Relaxed point defects in BaGaSmSrS5 (Ima2)

Each is one defect in a periodic cell, named by the atoms that it adds and removes. Nearby atoms may have rearranged, and its site needn't be the most stable one. Unless it was free, the lattice is the bulk crystal's, which may come from another functional.

Ga in place of one S atom (Ba8Ga9S39Sm8Sr8, charge -3), loosely relaxed in r2SCAN:
72
Lattice="0 -8.0438 7.9609 0 -8.0438 -7.9609 13.5225 0 0" pbc="T T T"
Ba 6.771 -8.04 -7.937
Sr 3.348 -9.361 -5.275
Sr 10.13 -6.767 -5.272
S 8.222 -9.361 -5.131
S 12.012 -9.313 -5.087
S 1.432 -6.753 -5.126
S 5.322 -6.821 -5.137
S 10.104 -11.905 -3.953
Ga 6.766 -8.084 -3.968
Ga 13.517 -8.059 -3.966
S 3.443 -4.239 -4.031
S 8.326 -6.987 -2.799
S 11.994 -6.949 -2.775
Sm 10.121 -9.355 -2.697
S 5.239 -9.167 -2.744
S 1.526 -9.076 -2.725
Sm 3.328 -6.707 -2.629
Sr 10.122 -13.336 -1.306
Sr 3.33 -10.783 -1.275
S 5.483 -5.371 -1.338
Sr 3.732 -2.914 -1.349
S 5.259 -13.327 -1.159
S 8.208 -10.807 -1.155
Sr 10.195 -5.323 -1.237
S 1.469 -13.308 -1.081
S 12.047 -10.734 -1.148
S 1.554 -5.244 -1.082
S 8.241 -2.77 -1.098
S 11.928 -2.769 -1.112
Ga 0.71 -2.976 -0.874
S 10.066 -8.202 -0.061
Ga 6.73 -12.076 -0.01
Ga 13.514 -11.997 -0.008
Ba 6.734 -8.052 0.02
S 3.351 -7.875 0.019
Ga 6.771 -4.095 0.005
S 10.102 -0.139 0.022
S 3.453 -15.931 0.097
Ba 13.387 -15.93 0.06
Ba 13.441 -7.845 0.127
S 8.257 -13.175 1.199
S 11.952 -13.109 1.173
S 5.218 -10.973 1.21
S 1.495 -10.946 1.248
S 11.892 -5.116 1.217
S 5.216 -3.064 1.236
Sm 3.392 -13.406 1.321
Sm 10.122 -10.727 1.279
S 8.262 -5.15 1.254
S 1.464 -2.993 1.312
Sm 10.217 -2.82 1.312
Sm 3.154 -5.361 1.433
Sr 10.153 -6.779 2.678
Sr 3.356 -9.352 2.773
S 8.202 -9.326 2.819
S 11.876 -9.286 2.759
S 5.288 -6.791 2.752
S 1.459 -6.924 2.987
Ba 13.458 -12.042 3.925
Ga 6.766 -8 3.941
Ba 13.412 -4.18 3.866
Ba 6.817 -12.094 3.951
S 10.106 -11.943 3.971
S 3.321 -4.194 4.022
Ba 6.71 -4.066 3.996
Ga 13.506 -8.353 4.242
S 11.881 -6.944 5.141
S 5.33 -9.112 5.198
S 8.247 -6.917 5.201
Sm 10.141 -9.349 5.287
Sm 3.264 -6.871 5.397
Ga 1.623 -9.318 5.529

Ga in place of one S atom (Ba8Ga9S39Sm8Sr8, charge +2, atomic moments summing to 0.6 μB), loosely relaxed in r2SCAN:
72
Lattice="0 -8.0438 7.9609 0 -8.0438 -7.9609 13.5225 0 0" pbc="T T T"
Ba 6.83 -8.066 -7.936
Ga 1.045 -6.423 -5.508
Sr 10.207 -6.772 -5.258
Sr 3.466 -9.357 -5.228
S 8.23 -9.3 -5.15
S 11.979 -9.412 -5.012
S 5.242 -6.734 -5.04
S 2.49 -5.007 -4.371
Ga 13.504 -8.021 -4.06
Ba 6.786 -12.048 -3.969
S 10.079 -11.945 -3.955
Ga 6.78 -8.016 -3.998
Ba 6.956 -4.025 -3.984
Ba 13.502 -12.071 -3.933
Ba 13.282 -3.768 -3.726
S 1.613 -8.996 -2.838
S 8.321 -6.948 -2.789
Sm 10.151 -9.366 -2.671
S 5.314 -9.149 -2.724
S 12.007 -7.003 -2.707
Sm 3.53 -6.846 -2.474
S 5.297 -5.083 -1.387
Sr 10.094 -13.371 -1.325
Sr 3.395 -10.761 -1.336
Sr 10.156 -5.326 -1.255
S 1.523 -13.351 -1.212
S 5.378 -13.345 -1.229
Sr 3.368 -2.632 -1.151
S 8.22 -10.73 -1.098
S 8.263 -2.724 -1.134
S 11.945 -10.991 -0.952
S 1.561 -5.219 -1.044
S 11.981 -2.792 -1.037
S 3.417 -15.976 -0.018
Ga 0.113 -12.093 0.049
Ga 6.791 -12.068 0.019
S 10.159 -8.165 -0.013
Ba 6.828 -7.982 0.012
Ba 13.516 -8.034 -0.001
Ga 6.759 -3.999 -0.041
S 10.192 -0.121 0.009
S 3.502 -7.835 0.058
Ga 0.018 -4.035 0.099
Sm 3.533 -13.449 1.029
S 1.585 -10.799 1.055
S 8.385 -13.137 1.192
S 8.245 -5.131 1.177
S 5.247 -2.961 1.228
S 5.231 -11.1 1.304
Sm 10.048 -10.613 1.293
S 12.009 -5.129 1.279
S 1.482 -2.834 1.29
Sm 10.131 -2.719 1.341
Sm 3.35 -5.268 1.369
S 12.592 -13.444 1.53
Sr 3.407 -9.242 2.603
Sr 10.117 -6.73 2.713
S 8.205 -9.27 2.817
S 12.016 -9.256 2.821
S 1.488 -6.748 2.843
S 5.282 -6.725 2.866
S 10.149 -11.879 3.94
Ga 6.713 -8.05 3.99
Ga 0.005 -8.023 3.957
S 3.378 -4.142 3.978
S 1.553 -9.194 5.103
S 5.186 -9.245 5.1
S 8.257 -7.017 5.228
S 12.014 -6.959 5.207
Sm 3.411 -6.716 5.229
Sm 10.118 -9.313 5.305
Ba 13.486 -8.187 7.816

Ga in place of one S atom (Ba8Ga9S39Sm8Sr8, charge +4, atomic moments summing to 0.7 μB), relaxed in r2SCAN:
72
Lattice="0 -8.0438 7.9609 0 -8.0438 -7.9609 13.5225 0 0" pbc="T T T"
Ba 6.971 -8.024 -7.906
S 2.59 -7.683 -7.249
Ga 1.094 -6.835 -5.684
Sr 10.239 -6.768 -5.267
Sr 3.489 -9.445 -5.085
S 8.286 -9.284 -5.12
S 5.276 -6.714 -5.074
S 11.922 -9.602 -4.95
S 2.299 -5.405 -4.423
Ba 6.802 -12.008 -3.986
S 10.191 -11.862 -3.972
Ga 13.452 -8.197 -4.038
Ga 6.804 -7.989 -4.024
Ba 7.014 -4.078 -3.968
S 1.587 -9.019 -2.778
S 12.032 -7.015 -2.77
S 8.316 -6.93 -2.774
S 5.369 -9.137 -2.711
Sm 10.107 -9.306 -2.624
Sm 3.588 -6.885 -2.447
Sr 10.157 -13.366 -1.3
S 1.63 -13.168 -1.286
Sr 3.423 -10.695 -1.302
Sr 10.172 -5.353 -1.287
S 5.238 -5.028 -1.318
S 8.269 -2.726 -1.221
S 5.337 -13.446 -1.115
S 8.209 -10.78 -1.134
S 1.593 -5.186 -1.123
S 11.946 -2.893 -1.132
Sr 3.299 -2.58 -1.102
S 11.974 -11.007 -0.845
Ga 6.801 -12.11 0.029
S 10.129 -8.156 -0.01
Ba 0 -8.021 0.004
Ba 6.831 -7.959 0.03
Ga 6.762 -3.923 -0.049
S 10.184 -0.153 -0.018
Ga 0.17 -12.119 0.077
S 3.49 -7.865 0.064
Ga 0.029 -4.067 0.06
Sm 3.548 -13.189 1.127
S 5.277 -2.757 1.146
S 8.407 -13.153 1.19
S 1.644 -10.895 1.225
S 12.013 -5.157 1.232
S 8.244 -5.055 1.185
Sm 10.09 -2.738 1.241
S 5.317 -11 1.325
Sm 10 -10.594 1.297
Sm 3.377 -5.251 1.276
S 1.482 -2.91 1.309
S 12.771 -13.705 1.428
Sr 3.451 -9.158 2.627
Sr 10.12 -6.727 2.671
S 12.032 -9.268 2.792
S 1.517 -6.718 2.793
S 5.314 -6.691 2.818
S 8.165 -9.271 2.891
S 10.19 -11.904 3.856
Ga 0.017 -8.01 3.895
S 3.485 -4.119 3.927
Ba 0.041 -4.092 4.021
Ba 13.297 -11.857 4.13
Ga 6.707 -7.974 4.054
S 1.579 -9.133 5.09
S 12.009 -6.93 5.12
Sm 3.401 -6.553 5.094
Sm 10.108 -9.333 5.217
S 8.3 -6.908 5.193
S 5.114 -8.992 5.283
Ba 13.281 -8.311 7.619

Ga in place of one S atom (Ba8Ga9S39Sm8Sr8, charge -2, atomic moments summing to 0.4 μB), loosely relaxed in r2SCAN:
72
Lattice="0 -8.0438 7.9609 0 -8.0438 -7.9609 13.5225 0 0" pbc="T T T"
Ba 6.791 -8.046 -7.939
Sr 3.345 -9.346 -5.276
Sr 10.113 -6.77 -5.268
S 8.216 -9.348 -5.134
S 12.011 -9.304 -5.093
S 1.429 -6.765 -5.133
S 5.298 -6.802 -5.149
Ga 6.758 -8.071 -3.973
Ga 13.516 -8.064 -3.956
S 3.386 -4.194 -4
S 10.105 -11.899 -3.946
S 8.313 -6.979 -2.793
S 11.995 -6.93 -2.785
Sm 10.121 -9.351 -2.691
S 1.523 -9.07 -2.712
S 5.228 -9.144 -2.747
Sm 3.337 -6.703 -2.635
Sr 10.123 -13.334 -1.301
Sr 3.328 -10.785 -1.28
S 5.464 -5.356 -1.317
Sr 3.764 -2.883 -1.301
Sr 10.189 -5.326 -1.228
S 1.46 -13.36 -1.093
S 5.269 -13.347 -1.148
S 8.205 -10.796 -1.147
S 12.043 -10.739 -1.136
S 1.55 -5.256 -1.072
S 8.243 -2.777 -1.094
S 11.946 -2.768 -1.117
Ga 0.715 -3.046 -0.864
S 10.08 -8.203 -0.054
S 3.388 -15.963 0.026
Ga 6.735 -12.075 -0.009
Ga 13.514 -12.024 -0.023
Ba 6.743 -8.041 0.016
S 3.349 -7.864 0.026
Ga 6.774 -4.093 0.021
S 10.105 -0.15 0.022
Ba 13.358 -15.968 0.079
Ba 13.435 -7.845 0.117
S 8.266 -13.166 1.197
S 11.955 -13.133 1.173
S 1.501 -10.989 1.249
S 5.209 -10.992 1.206
S 11.9 -5.11 1.219
Sm 3.361 -13.411 1.314
Sm 10.12 -10.725 1.282
S 8.257 -5.163 1.263
S 5.225 -3.056 1.259
S 1.469 -2.981 1.304
Sm 10.216 -2.827 1.32
Sm 3.157 -5.354 1.424
Sr 3.384 -9.341 2.734
Sr 10.167 -6.769 2.684
S 8.205 -9.325 2.809
S 11.908 -9.288 2.766
S 5.272 -6.764 2.803
S 1.47 -6.927 2.999
Ba 13.412 -12.088 3.92
Ga 6.781 -7.996 3.938
Ba 13.413 -4.165 3.866
Ba 6.81 -12.086 3.955
S 10.104 -11.935 3.967
S 3.312 -4.18 4.018
Ba 6.736 -4.045 3.999
Ga 13.47 -8.328 4.214
S 5.334 -9.106 5.188
S 8.272 -6.93 5.198
S 11.907 -6.938 5.168
Sm 10.131 -9.358 5.296
Sm 3.355 -6.811 5.332
Ga 1.642 -9.356 5.48

Ga in place of one Ba atom (Ba7Ga9S40Sm8Sr8, charge +1), relaxed in r2SCAN:
72
Lattice="0 -8.0438 7.9609 0 -8.0438 -7.9609 13.5225 0 0" pbc="T T T"
Sr 3.317 -9.263 -5.303
S 8.231 -9.209 -5.327
Sr 10.217 -6.756 -5.233
S 5.26 -6.689 -5.082
S 1.512 -6.732 -5.039
S 11.995 -9.426 -4.944
Ba 6.709 -12.003 -4.011
S 10.058 -11.965 -3.967
Ga 13.521 -8.055 -4.022
Ga 6.768 -8.026 -4.044
Ba 0.004 -4.111 -4.008
S 3.304 -4.056 -3.955
Ba 6.686 -4.04 -3.987
Ba 0.083 -12.039 -3.922
S 1.52 -9.127 -2.766
S 5.259 -9.141 -2.837
S 8.31 -7.025 -2.778
S 12.029 -6.918 -2.767
Sm 3.368 -6.693 -2.699
Sm 10.193 -9.36 -2.644
S 5.359 -13.283 -1.307
Sr 10.144 -13.3 -1.295
Sr 3.401 -10.765 -1.316
Sr 10.1 -5.356 -1.279
S 12.046 -2.83 -1.306
S 12.059 -10.804 -1.169
S 5.312 -5.247 -1.179
Sr 3.328 -2.694 -1.246
S 1.507 -13.229 -1.136
S 8.265 -10.776 -1.112
S 1.484 -5.32 -1.108
S 8.272 -2.628 -1.019
Ba 6.603 -16.036 0.009
S 3.486 -15.867 0.027
Ga -0.001 -12.062 0.047
Ga 6.798 -12.119 -0.039
S 10.176 -8.188 0.015
Ba 0.02 -8.078 -0.024
Ba 6.754 -8.03 -0.042
S 3.427 -7.877 -0.04
Ga 0.028 -4.02 0.015
Ga 6.753 -3.977 0.002
S 10.683 -0.174 0.012
S 8.292 -13.278 1.145
S 5.254 -11.073 1.184
S 8.275 -5.105 1.196
S 11.984 -5.082 1.202
S 5.204 -2.925 1.21
Sm 3.291 -13.37 1.302
S 11.938 -13.026 1.266
S 1.5 -10.919 1.255
Sm 10.123 -10.769 1.26
Sm 3.395 -5.327 1.293
S 1.534 -3.022 1.276
Sm 10.147 -2.785 1.432
Sr 3.517 -9.318 2.577
Sr 10.092 -6.775 2.666
S 8.175 -9.329 2.794
S 5.343 -6.733 2.797
S 12.038 -9.384 2.861
S 1.592 -6.963 2.958
S 3.351 -4.187 3.944
S 10.004 -11.971 3.955
Ga 0 -8.12 3.965
Ga 6.733 -8.021 3.999
Sm 9.951 -9.514 5.101
S 5.139 -9.102 5.155
S 11.94 -7.007 5.163
S 8.323 -7.095 5.271
Sm 3.364 -6.659 5.369
S 1.133 -8.867 5.817
Ga 12.596 -8.555 6.866

Ga in place of one Ba atom (Ba7Ga9S40Sm8Sr8, charge -1), relaxed in r2SCAN:
72
Lattice="0 -8.0438 7.9609 0 -8.0438 -7.9609 13.5225 0 0" pbc="T T T"
Sr 3.322 -9.271 -5.327
Sr 10.163 -6.769 -5.267
S 11.992 -9.379 -5.063
S 8.23 -9.322 -5.145
S 5.296 -6.749 -5.137
S 1.514 -6.695 -5.043
Ga 13.518 -8.043 -4.076
Ba 0.028 -12.068 -3.962
S 10.115 -11.952 -3.99
Ga 6.756 -8.042 -4
S 3.414 -4.163 -4
Ba 6.728 -4.023 -3.978
S 1.5 -9.142 -2.811
S 5.217 -9.12 -2.797
S 8.29 -6.975 -2.774
S 12.005 -6.97 -2.796
Sm 10.165 -9.377 -2.691
Sm 3.342 -6.705 -2.702
Sr 10.142 -13.331 -1.294
Sr 3.359 -10.784 -1.322
Sr 10.154 -5.316 -1.308
Sr 3.332 -2.704 -1.251
S 1.504 -13.287 -1.197
S 5.311 -13.325 -1.206
S 12.051 -10.813 -1.151
S 1.443 -5.274 -1.167
S 8.238 -10.79 -1.146
S 5.274 -5.294 -1.148
S 8.239 -2.744 -1.124
S 12.032 -2.702 -1.132
Ba 6.719 -16.079 0
S 3.471 -15.922 -0.021
Ga 6.76 -12.079 -0.016
Ga 13.518 -12.137 -0.002
S 10.15 -8.196 -0.019
Ba 13.52 -8.053 -0.019
Ba 6.746 -8.048 -0.013
S 3.354 -7.891 -0.026
Ga 0 -3.969 0.007
Ga 6.744 -4.021 -0.004
S 10.163 -0.152 -0.009
S 8.284 -13.155 1.212
S 1.5 -10.988 1.201
S 5.226 -10.989 1.18
S 8.271 -5.128 1.2
S 11.981 -5.097 1.185
S 5.228 -2.941 1.225
Sm 3.34 -13.402 1.256
S 11.948 -13.087 1.25
Sm 10.156 -10.752 1.287
Sm 3.351 -5.344 1.31
S 1.555 -3.041 1.283
Sm 10.139 -2.74 1.313
Sr 3.368 -9.345 2.67
Sr 10.149 -6.759 2.687
S 8.23 -9.321 2.811
S 12.03 -9.302 2.829
S 1.432 -6.772 2.823
S 5.28 -6.803 2.817
Ba 0.027 -12.037 3.985
S 10.125 -11.914 3.982
Ga 0.003 -8.063 4.011
Ga 6.755 -8.055 3.974
S 3.404 -4.208 3.968
Ba 6.727 -4.024 3.979
S 1.554 -9.183 5.117
Sm 10.119 -9.387 5.237
S 5.245 -9.168 5.177
S 8.292 -6.991 5.197
S 11.979 -7.014 5.236
Sm 3.338 -6.765 5.308
Ga 12.765 -8.122 7.793

Ga in place of one Sr atom (Ba8Ga9S40Sm8Sr7, charge +1), loosely relaxed in r2SCAN:
72
Lattice="0 -8.0438 7.9609 0 -8.0438 -7.9609 13.5225 0 0" pbc="T T T"
Sr 3.383 -9.326 -5.304
Sr 10.143 -6.713 -5.29
S 8.24 -9.306 -5.125
S 12.045 -9.31 -5.119
S 1.462 -6.791 -5.141
S 5.299 -6.787 -5.141
S 10.139 -11.901 -3.983
Ga 0.005 -8.062 -3.962
Ga 6.757 -8.059 -3.967
S 3.378 -4.236 -3.988
Ba 6.755 -4.001 -3.901
Ba 13.52 -3.999 -3.896
S 8.284 -6.942 -2.781
S 11.999 -6.941 -2.782
Sm 3.38 -6.664 -2.814
Sm 10.142 -9.328 -2.724
S 1.548 -9.089 -2.719
S 5.215 -9.091 -2.728
Sr 3.386 -10.966 -1.555
Sr 10.144 -13.338 -1.29
Sr 10.143 -5.291 -1.301
Sr 3.382 -2.755 -1.341
S 8.207 -10.743 -1.173
S 12.077 -10.74 -1.173
S 1.533 -13.318 -1.094
S 5.232 -13.323 -1.097
S 1.515 -5.364 -1.083
S 5.248 -5.365 -1.089
S 8.241 -2.758 -1.131
S 12.041 -2.76 -1.13
Ga 0.001 -12.045 -0.098
Ga 6.76 -12.047 -0.098
S 3.382 -15.952 -0.043
S 10.141 -8.189 -0.02
Ba 6.859 -7.988 0.039
Ba 13.421 -7.991 0.04
Ga 0.012 -4.035 0
Ga 6.748 -4.037 -0.002
S 10.143 -0.13 0.002
Ba 0.004 -0.014 -0.003
Ba 6.752 -0.011 -0.004
S 3.392 -7.98 0.12
S 8.232 -13.058 1.232
S 12.051 -13.061 1.228
S 8.297 -5.11 1.201
S 11.989 -5.112 1.202
S 1.523 -2.938 1.217
S 5.236 -2.94 1.211
Sm 3.378 -13.467 1.303
Sm 10.142 -10.717 1.323
Sm 10.142 -2.695 1.297
S 1.565 -10.978 1.381
S 5.18 -10.986 1.367
Sm 3.379 -5.304 1.378
Ga 3.375 -9.664 1.452
Sr 10.143 -6.751 2.711
S 8.235 -9.306 2.833
S 12.047 -9.307 2.834
S 1.442 -6.752 2.835
S 5.324 -6.736 2.839
S 3.377 -4.227 3.93
S 10.141 -11.899 3.976
Ga 0.017 -8.053 3.986
Ga 6.742 -8.049 3.984
Ba 6.799 -4.044 3.95
Ba 13.482 -4.045 3.951
Sm 3.382 -6.953 5.112
S 1.477 -9.142 5.248
S 5.28 -9.143 5.239
S 8.286 -6.946 5.194
S 11.999 -6.942 5.19
Sm 10.14 -9.341 5.29

Ga in place of one Sm atom (Ba8Ga9S40Sm7Sr8, charge -2), relaxed in r2SCAN:
72
Lattice="0 -8.0438 7.9609 0 -8.0438 -7.9609 13.5225 0 0" pbc="T T T"
S 1.311 -6.795 -5.327
S 5.459 -6.79 -5.331
Sr 10.143 -6.747 -5.256
S 8.291 -9.296 -5.1
S 11.993 -9.296 -5.099
Sr 3.383 -9.104 -5.109
Ba -0.001 -12.042 -3.962
Ba 6.762 -12.046 -3.963
S 10.139 -11.915 -3.953
Ga 0.016 -8.031 -3.981
Ga 6.745 -8.029 -3.982
Ba 0.08 -4.065 -3.943
Ba 6.68 -4.067 -3.943
S 1.368 -9.323 -2.786
S 5.395 -9.324 -2.786
Sm 10.141 -9.348 -2.679
S 8.272 -6.942 -2.743
S 12.012 -6.94 -2.748
Ga 3.386 -6.96 -2.285
Sr 10.142 -13.333 -1.273
Sr 3.383 -10.757 -1.301
Sr 10.143 -5.295 -1.269
Sr 3.382 -2.769 -1.294
S 1.444 -13.315 -1.168
S 5.321 -13.318 -1.17
S 8.285 -10.768 -1.1
S 11.998 -10.773 -1.104
S 1.493 -5.256 -1.081
S 5.264 -5.255 -1.084
S 8.237 -2.765 -1.127
S 12.046 -2.759 -1.123
S 3.38 -15.909 -0.018
Ga 6.781 -12.059 -0.005
Ga 13.502 -12.059 -0.005
S 10.146 -8.163 0.014
Ba 0.031 -8.034 -0.011
Ba 6.729 -8.029 -0.009
S 10.139 -0.143 -0.002
Ba -0.001 -0.015 -0.005
Ba 6.76 -0.013 -0.006
S 3.382 -7.936 0.087
Ga 0.037 -3.996 0.062
Ga 6.723 -3.997 0.061
S 8.325 -13.105 1.224
S 11.957 -13.106 1.222
S 1.503 -10.961 1.192
S 5.257 -10.965 1.192
S 8.291 -5.081 1.248
Sm 10.141 -10.74 1.311
Sm 3.379 -5.294 1.32
S 11.992 -5.074 1.255
S 1.545 -2.861 1.275
S 5.218 -2.861 1.273
Sm 10.144 -2.697 1.322
Sm 3.38 -13.363 1.42
Sr 3.383 -9.347 2.721
Sr 10.144 -6.756 2.706
S 1.464 -6.762 2.842
S 5.298 -6.761 2.842
S 8.23 -9.327 2.854
S 12.054 -9.329 2.857
S 3.379 -12.089 3.892
S 10.143 -11.914 4
Ga 6.766 -8.033 3.984
Ga 13.517 -8.034 3.985
S 3.38 -4.201 3.984
S 1.52 -9.108 5.212
S 5.243 -9.109 5.211
S 8.307 -6.967 5.2
S 11.977 -6.966 5.199
Sm 10.141 -9.378 5.302
Sm 3.38 -6.714 5.317

Ga in place of one Sm atom (Ba8Ga9S40Sm7Sr8, charge -1, atomic moments summing to 0.6 μB), loosely relaxed in r2SCAN:
72
Lattice="0 -8.0438 7.9609 0 -8.0438 -7.9609 13.5225 0 0" pbc="T T T"
S 1.295 -6.775 -5.386
S 5.468 -6.771 -5.386
Sr 10.144 -6.74 -5.255
Sr 3.383 -9.102 -5.225
S 8.241 -9.307 -5.042
S 12.042 -9.31 -5.041
Ba -0.001 -12.046 -3.966
Ba 6.762 -12.049 -3.968
S 10.139 -11.918 -3.967
Ga 0.027 -7.957 -3.982
Ga 6.735 -7.953 -3.982
Ba 0.077 -4.06 -3.951
Ba 6.682 -4.063 -3.953
Sm 10.142 -9.344 -2.674
S 1.537 -9.06 -2.72
S 5.227 -9.061 -2.722
S 8.274 -6.913 -2.737
S 12.011 -6.913 -2.74
Ga 3.386 -7.297 -2.051
Sr 10.144 -13.324 -1.284
Sr 3.383 -10.868 -1.311
Sr 10.144 -5.276 -1.27
Sr 3.382 -2.796 -1.311
S 1.433 -13.316 -1.201
S 5.334 -13.319 -1.207
S 8.234 -10.75 -1.15
S 12.049 -10.754 -1.154
S 1.538 -5.299 -1.093
S 5.22 -5.299 -1.097
S 8.234 -2.781 -1.117
S 12.052 -2.777 -1.116
S 3.381 -15.913 -0.039
Ga 6.774 -12.061 -0.011
Ga 13.509 -12.059 -0.011
S 10.144 -8.169 0.007
Ba 6.8 -8.007 0.033
Ba 13.484 -8.011 0.031
Ga 0.05 -4.043 0.031
Ga 6.711 -4.044 0.029
S 10.141 -0.16 0.018
S 3.382 -7.957 0.128
S 8.333 -13.089 1.206
S 11.952 -13.09 1.205
S 1.514 -10.957 1.175
S 5.244 -10.962 1.174
Sm 10.141 -10.74 1.308
S 8.28 -5.093 1.251
S 12.004 -5.09 1.254
S 1.536 -2.885 1.261
S 5.225 -2.886 1.257
Sm 10.144 -2.688 1.342
Sm 3.379 -13.361 1.434
Sm 3.378 -5.246 1.351
Sr 10.144 -6.761 2.709
Sr 3.382 -9.404 2.771
S 8.223 -9.325 2.842
S 12.06 -9.327 2.844
S 1.48 -6.765 2.848
S 5.281 -6.764 2.85
S 3.378 -12.137 3.902
S 10.142 -11.904 3.989
Ga 0.001 -8.038 3.984
Ga 6.761 -8.036 3.984
S 3.38 -4.149 3.983
S 1.515 -9.128 5.21
S 5.247 -9.128 5.209
S 8.308 -6.972 5.196
S 11.979 -6.969 5.195
Sm 10.142 -9.39 5.302
Sm 3.38 -6.724 5.316
Ba 6.772 -8.069 7.933
Ba 13.51 -8.071 7.932
